Relaxed structures: Fm-3m Al(111) on I4/mmm Pa(110)

9 cells of Al(111) on 7 of Pa(110), with [1-10] along [1-1-5]; the film is strained by +0.1% and −0.3% in the plane and +0.2% along its normal. The learned potential PET-MAD placed the film on the substrate, for up to three pairs of terminations. DFT then relaxed up to 6 Å on each side of the interface, with the rest of the substrate held and the rest of the film rigid, and the same atoms of each slab alone.

The interface (Al54Pa35), relaxed in r2SCAN+rVV10:
89
Lattice="-7.9508 2.7655 0 -6.3606 -5.531 0 0 0 40.32" pbc="T T F"
Pa -11.13 -2.767 7.386
Pa -7.949 -2.767 7.386
Pa -4.769 -2.767 7.386
Pa -9.54 -0.001 7.386
Pa -6.359 -0.001 7.386
Pa -3.179 -0.001 7.386
Pa -7.95 2.764 7.386
Pa -12.72 -2.771 10.149
Pa -9.54 -2.771 10.149
Pa -6.36 -2.771 10.149
Pa -11.13 -0.005 10.149
Pa -7.95 -0.005 10.149
Pa -4.769 -0.005 10.149
Pa -1.589 -0.005 10.149
Pa -11.131 -2.765 12.911
Pa -7.951 -2.766 12.911
Pa -4.771 -2.766 12.911
Pa -9.541 0 12.911
Pa -6.361 0 12.911
Pa -3.18 0 12.911
Pa 0 0 12.911
Pa -1.587 0.007 15.649
Pa -12.728 -2.767 15.661
Pa -9.542 -2.756 15.652
Pa -3.183 -2.765 15.664
Pa -6.359 -2.74 15.662
Pa -7.946 0.005 15.701
Pa -4.785 -0.002 15.694
Pa -11.141 -2.771 18.413
Pa -7.923 -2.842 18.405
Pa -4.71 -2.784 18.411
Pa -9.57 -0.074 18.445
Pa -3.169 0.015 18.395
Pa -8.005 2.717 18.404
Pa -6.362 -0.027 18.643
Al -7.914 -4.709 21.033
Al -10.484 -3.952 21.089
Al -13.039 -2.869 21.072
Al -5.974 -2.836 21.101
Al -8.503 -1.763 21.113
Al -3.722 -1.148 21.087
Al -11.095 -1.004 21.061
Al -8.809 0.98 21.12
Al -6.284 -0.099 21.514
Al -6.319 -4.395 23.406
Al -8.97 -3.477 23.408
Al -11.605 -2.56 23.434
Al -4.202 -2.558 23.429
Al -9.513 -0.7 23.447
Al -2.069 -0.712 23.415
Al -6.878 -1.66 23.535
Al -4.672 0.206 23.532
Al -7.392 1.175 23.535
Al -4.769 -4.099 25.763
Al -7.42 -3.177 25.763
Al -10.07 -2.255 25.763
Al -2.649 -2.255 25.763
Al -5.299 -1.334 25.763
Al -7.95 -0.412 25.763
Al -0.529 -0.412 25.763
Al -3.179 0.51 25.763
Al -5.829 1.432 25.763
Al -7.95 -4.714 28.064
Al -10.6 -3.792 28.064
Al -13.25 -2.87 28.064
Al -5.829 -2.87 28.064
Al -8.48 -1.948 28.064
Al -11.13 -1.026 28.064
Al -3.709 -1.026 28.064
Al -6.359 -0.104 28.064
Al -9.01 0.817 28.064
Al -6.351 -4.408 30.362
Al -9.002 -3.486 30.362
Al -11.652 -2.564 30.362
Al -4.231 -2.564 30.362
Al -6.882 -1.642 30.362
Al -9.532 -0.721 30.362
Al -2.111 -0.721 30.362
Al -4.761 0.201 30.362
Al -7.412 1.123 30.362
Al -4.757 -4.102 32.681
Al -7.407 -3.18 32.681
Al -10.057 -2.258 32.681
Al -2.636 -2.258 32.681
Al -5.287 -1.336 32.681
Al -7.937 -0.415 32.681
Al -0.516 -0.415 32.681
Al -3.167 0.507 32.681
Al -5.817 1.429 32.681

The slab of I4/mmm Pa(110) alone (Pa35), relaxed in r2SCAN+rVV10:
35
Lattice="-7.9508 2.7655 0 -6.3606 -5.531 0 0 0 25.6" pbc="T T F"
Pa -11.13 -2.767 7.167
Pa -7.949 -2.767 7.167
Pa -4.769 -2.767 7.167
Pa -9.54 -0.001 7.167
Pa -6.359 -0.001 7.167
Pa -3.179 -0.001 7.167
Pa -7.95 2.764 7.167
Pa -12.72 -2.771 9.93
Pa -9.54 -2.771 9.93
Pa -6.36 -2.771 9.93
Pa -11.13 -0.005 9.93
Pa -7.95 -0.005 9.93
Pa -4.769 -0.005 9.93
Pa -1.589 -0.005 9.93
Pa -11.131 -2.765 12.691
Pa -7.951 -2.766 12.691
Pa -4.771 -2.766 12.691
Pa -9.541 0 12.691
Pa -6.361 0 12.691
Pa -3.18 0 12.691
Pa 0 0 12.691
Pa -12.713 -2.73 15.436
Pa -9.533 -2.731 15.437
Pa -6.352 -2.732 15.436
Pa -3.172 -2.727 15.434
Pa -7.941 0.035 15.435
Pa -4.761 0.037 15.436
Pa -1.581 0.034 15.437
Pa -6.366 -5.51 18.125
Pa -11.138 -2.75 18.123
Pa -7.957 -2.748 18.123
Pa -4.775 -2.748 18.121
Pa -9.548 0.021 18.122
Pa -6.364 0.02 18.122
Pa -3.188 0.019 18.126

The strained slab of Fm-3m Al(111) alone (Al54), relaxed in r2SCAN+rVV10:
54
Lattice="-7.9508 2.7655 0 -6.3606 -5.531 0 0 0 25.6" pbc="T T F"
Al -5.317 -3.53 6.993
Al -7.967 -2.608 6.993
Al -10.618 -1.686 6.993
Al -3.197 -1.686 6.993
Al -5.847 -0.764 6.993
Al -8.497 0.158 6.993
Al -1.077 0.158 6.993
Al -3.727 1.079 6.993
Al -6.377 2.001 6.993
Al -5.859 -5.067 9.347
Al -8.51 -4.145 9.347
Al -11.16 -3.223 9.347
Al -3.739 -3.223 9.347
Al -6.389 -2.301 9.347
Al -9.04 -1.379 9.347
Al -1.619 -1.379 9.347
Al -4.269 -0.458 9.347
Al -6.919 0.464 9.347
Al -6.94 -3.841 11.649
Al -9.591 -2.919 11.649
Al -12.241 -1.997 11.649
Al -4.82 -1.997 11.649
Al -7.47 -1.075 11.649
Al -10.121 -0.153 11.649
Al -2.7 -0.153 11.649
Al -5.35 0.769 11.649
Al -8.001 1.691 11.649
Al -5.35 -3.533 13.95
Al -8.001 -2.611 13.95
Al -10.651 -1.689 13.95
Al -3.23 -1.69 13.95
Al -5.88 -0.768 13.95
Al -8.531 0.154 13.95
Al -1.11 0.154 13.95
Al -3.76 1.076 13.95
Al -6.41 1.998 13.95
Al -5.872 -5.071 16.247
Al -8.523 -4.149 16.247
Al -11.173 -3.228 16.247
Al -3.752 -3.228 16.247
Al -6.402 -2.306 16.247
Al -9.053 -1.384 16.247
Al -1.632 -1.384 16.247
Al -4.282 -0.462 16.247
Al -6.932 0.46 16.247
Al -6.928 -3.843 18.567
Al -9.578 -2.922 18.567
Al -12.228 -2 18.567
Al -4.808 -2 18.567
Al -7.458 -1.078 18.567
Al -10.108 -0.156 18.567
Al -2.687 -0.156 18.567
Al -5.338 0.766 18.567
Al -7.988 1.688 18.567
